Relaxed structures: Fm-3m BaO(100) on Immm CsO(011)

7 cells of BaO(100) on 5 of CsO(011), with [001] along [11-1]; the film is strained by +2.0% and −3.1% in the plane and +0.7% along its normal. The learned potential PET-MAD placed the film on the substrate, for up to three pairs of terminations. DFT then relaxed up to 6 Å on each side of the interface, with the rest of the substrate held and the rest of the film rigid, and the same atoms of each slab alone.

The interface (49 Ba, 40 Cs and 89 O atoms), relaxed in r2SCAN+rVV10:
178
Lattice="2.1404 4.9187 0 -17.1228 9.8374 0 0 0 50.4" pbc="T T F"
Cs -0.017 1.579 6.838
Cs -10.719 6.498 6.838
Cs -6.438 6.498 6.838
Cs -2.157 6.498 6.838
Cs -12.859 11.416 6.838
O -4.301 4.653 7.561
O -0.02 4.653 7.561
O -15.002 9.572 7.561
O -10.722 9.572 7.561
O -6.441 9.572 7.561
O -8.58 5.663 8.677
O -4.299 5.663 8.677
O -0.019 5.663 8.677
O -15.001 10.582 8.677
O -10.72 10.582 8.677
Cs -6.434 3.757 9.319
Cs -2.153 3.757 9.319
Cs -12.855 8.676 9.319
Cs -8.574 8.676 9.319
Cs -14.995 13.595 9.319
Cs -8.561 5.817 11.783
Cs -4.281 5.817 11.783
Cs 0 5.817 11.783
Cs -14.982 10.735 11.783
Cs -10.702 10.735 11.783
O -6.421 3.91 12.418
O -2.14 3.91 12.418
O -12.842 8.829 12.418
O -8.561 8.829 12.418
O -14.982 13.748 12.418
O -6.421 4.888 13.564
O -2.14 4.888 13.564
O -12.842 9.807 13.564
O -8.561 9.807 13.564
O -14.982 14.726 13.564
Cs -4.281 2.982 14.2
Cs 0 2.982 14.2
Cs -10.702 7.901 14.2
Cs -6.421 7.901 14.2
Cs -12.842 12.82 14.2
Cs 0 0.122 16.64
Cs -6.421 5.04 16.64
Cs -2.14 5.04 16.64
Cs -12.842 9.959 16.64
Cs -8.561 9.959 16.64
O -4.281 3.135 17.275
O 0 3.135 17.275
O -10.702 8.053 17.275
O -6.421 8.053 17.275
O -12.842 12.972 17.275
O -4.281 4.112 18.421
O 0 4.112 18.421
O -14.982 9.031 18.421
O -10.702 9.031 18.421
O -6.421 9.031 18.421
Cs -2.14 2.206 19.057
Cs -8.561 7.125 19.057
Cs -4.281 7.125 19.057
Cs -14.982 12.044 19.057
Cs -10.702 12.044 19.057
Cs 0.03 4.244 21.536
Cs -4.218 4.288 21.481
Cs -14.961 9.203 21.526
Cs -10.647 9.151 21.526
Cs -6.429 9.173 21.539
O -2.127 2.343 22.115
O -4.236 7.329 22.115
O -10.687 12.203 22.071
O -8.528 7.234 22.265
O -14.935 12.219 22.263
O -12.799 8.268 23.196
O -4.239 8.341 23.214
O -2.1 3.316 23.251
O -8.527 8.199 23.411
O -14.952 13.212 23.383
Cs 0.043 1.409 23.887
Cs -10.686 6.32 23.873
Cs -6.289 6.341 23.883
Cs -2.096 6.435 23.859
Cs -12.742 11.328 23.896
Ba -8.789 7.807 26.737
Ba -15.485 13.356 26.732
Ba -7.242 4.171 26.846
Ba -2.087 2.177 26.902
O -0.923 4.616 27.035
Ba -3.609 5.588 27.024
O -6.147 6.647 27.008
Ba -13.987 9.776 26.957
O -7.675 10.229 26.97
O -16.513 10.878 26.975
Ba -10.352 11.277 27.011
O -12.913 12.246 27.038
O -4.626 3.108 27.068
O -11.304 8.793 27.074
O -7.248 4.199 29.523
O -2.05 2.139 29.556
Ba -0.928 4.571 29.639
O -3.588 5.606 29.598
Ba -6.239 6.687 29.627
O -8.763 7.756 29.588
O -13.983 9.812 29.561
Ba -7.682 10.205 29.59
Ba -16.592 10.904 29.595
O -10.314 11.257 29.588
O -15.494 13.353 29.575
Ba -4.669 3.153 29.687
Ba -11.338 8.778 29.679
Ba -12.965 12.296 29.669
Ba -2.05 2.111 32.431
O -4.649 3.165 32.431
Ba -7.248 4.219 32.431
O -0.98 4.57 32.431
Ba -3.579 5.624 32.431
O -6.178 6.678 32.431
Ba -8.777 7.732 32.431
O -11.376 8.786 32.431
Ba -13.975 9.84 32.431
O -7.707 10.191 32.431
O -16.574 10.894 32.431
Ba -10.306 11.245 32.431
O -12.905 12.299 32.431
Ba -15.504 13.353 32.431
O -2.05 2.111 35.207
Ba -4.649 3.165 35.207
O -7.248 4.219 35.207
Ba -0.98 4.57 35.207
O -3.579 5.624 35.207
Ba -6.178 6.678 35.207
O -8.777 7.732 35.207
Ba -11.376 8.786 35.207
O -13.975 9.84 35.207
Ba -7.707 10.191 35.207
Ba -16.574 10.894 35.207
O -10.306 11.245 35.207
Ba -12.905 12.299 35.207
O -15.504 13.353 35.207
Ba -2.05 2.111 37.983
O -4.649 3.165 37.983
Ba -7.248 4.219 37.983
O -0.98 4.57 37.983
Ba -3.579 5.624 37.983
O -6.178 6.678 37.983
Ba -8.777 7.732 37.983
O -11.376 8.786 37.983
Ba -13.975 9.84 37.983
O -7.707 10.191 37.983
O -16.574 10.894 37.983
Ba -10.306 11.245 37.983
O -12.905 12.299 37.983
Ba -15.504 13.353 37.983
O -2.066 2.119 40.837
Ba -4.647 3.166 40.773
O -7.264 4.227 40.837
Ba -0.978 4.571 40.773
O -3.595 5.632 40.837
Ba -6.176 6.679 40.773
O -8.793 7.74 40.837
Ba -11.374 8.787 40.773
O -13.991 9.848 40.837
Ba -7.705 10.192 40.773
Ba -16.572 10.895 40.773
O -10.322 11.253 40.837
Ba -12.903 12.3 40.773
O -15.52 13.361 40.837
O -4.655 3.157 43.373
O -0.985 4.563 43.373
O -6.183 6.671 43.373
O -11.382 8.779 43.373
O -7.712 10.184 43.373
O -16.579 10.887 43.373
O -12.91 12.292 43.373
Ba -2.053 2.108 43.52
Ba -7.251 4.216 43.52
Ba -3.581 5.622 43.52
Ba -8.779 7.73 43.52
Ba -13.977 9.838 43.52
Ba -10.308 11.243 43.52
Ba -15.506 13.351 43.52

The strained slab of Fm-3m BaO(100) alone (49 Ba and 49 O atoms), relaxed in r2SCAN+rVV10:
98
Lattice="2.1404 4.9187 0 -17.1228 9.8374 0 0 0 30.24" pbc="T T F"
Ba -2.049 2.112 6.82
Ba -7.248 4.221 6.82
Ba -3.578 5.625 6.82
Ba -8.776 7.734 6.821
Ba -13.972 9.841 6.821
Ba -10.304 11.247 6.821
Ba -15.501 13.354 6.822
O -4.651 3.169 6.964
O -0.986 4.575 6.965
O -6.181 6.682 6.963
O -11.381 8.791 6.962
O -7.71 10.198 6.962
O -16.58 10.899 6.965
O -12.91 12.305 6.963
O -2.044 2.112 9.48
O -7.242 4.219 9.478
O -3.573 5.625 9.479
O -8.771 7.733 9.478
O -13.967 9.84 9.477
O -10.298 11.245 9.478
O -15.496 13.353 9.478
Ba -4.641 3.164 9.563
Ba -0.974 4.57 9.563
Ba -6.169 6.677 9.563
Ba -11.368 8.786 9.564
Ba -7.699 10.191 9.564
Ba -16.567 10.894 9.563
Ba -12.898 12.299 9.563
Ba -2.036 2.108 12.351
O -4.635 3.163 12.351
Ba -7.234 4.217 12.351
O -0.965 4.568 12.351
Ba -3.564 5.622 12.351
O -6.163 6.676 12.351
Ba -8.762 7.73 12.351
O -11.361 8.784 12.351
Ba -13.96 9.838 12.351
O -7.692 10.189 12.351
O -16.559 10.892 12.351
Ba -10.291 11.243 12.351
O -12.89 12.297 12.351
Ba -15.489 13.351 12.351
O -2.036 2.108 15.128
Ba -4.635 3.163 15.128
O -7.234 4.217 15.128
Ba -0.965 4.568 15.128
O -3.564 5.622 15.128
Ba -6.163 6.676 15.128
O -8.762 7.73 15.128
Ba -11.361 8.784 15.128
O -13.96 9.838 15.128
Ba -7.692 10.189 15.128
Ba -16.559 10.892 15.128
O -10.291 11.243 15.128
Ba -12.89 12.297 15.128
O -15.489 13.351 15.128
Ba -2.036 2.108 17.904
O -4.635 3.163 17.904
Ba -7.234 4.217 17.904
O -0.965 4.568 17.904
Ba -3.564 5.622 17.904
O -6.163 6.676 17.904
Ba -8.762 7.73 17.904
O -11.361 8.784 17.904
Ba -13.96 9.838 17.904
O -7.692 10.189 17.904
O -16.559 10.892 17.904
Ba -10.291 11.243 17.904
O -12.89 12.297 17.904
Ba -15.489 13.351 17.904
Ba -4.633 3.164 20.694
Ba -0.964 4.569 20.694
Ba -6.162 6.677 20.694
Ba -11.36 8.785 20.694
Ba -7.69 10.19 20.694
Ba -16.558 10.893 20.694
Ba -12.889 12.298 20.694
O -2.052 2.116 20.758
O -7.25 4.224 20.758
O -3.581 5.63 20.758
O -8.779 7.738 20.758
O -13.977 9.846 20.758
O -10.308 11.251 20.758
O -15.506 13.359 20.758
O -4.64 3.155 23.293
O -0.971 4.561 23.293
O -6.169 6.668 23.293
O -11.367 8.777 23.293
O -7.698 10.182 23.293
O -16.565 10.884 23.293
O -12.896 12.29 23.293
Ba -2.038 2.106 23.44
Ba -7.236 4.214 23.44
Ba -3.567 5.62 23.44
Ba -8.765 7.728 23.44
Ba -13.963 9.836 23.44
Ba -10.294 11.241 23.44
Ba -15.492 13.349 23.44
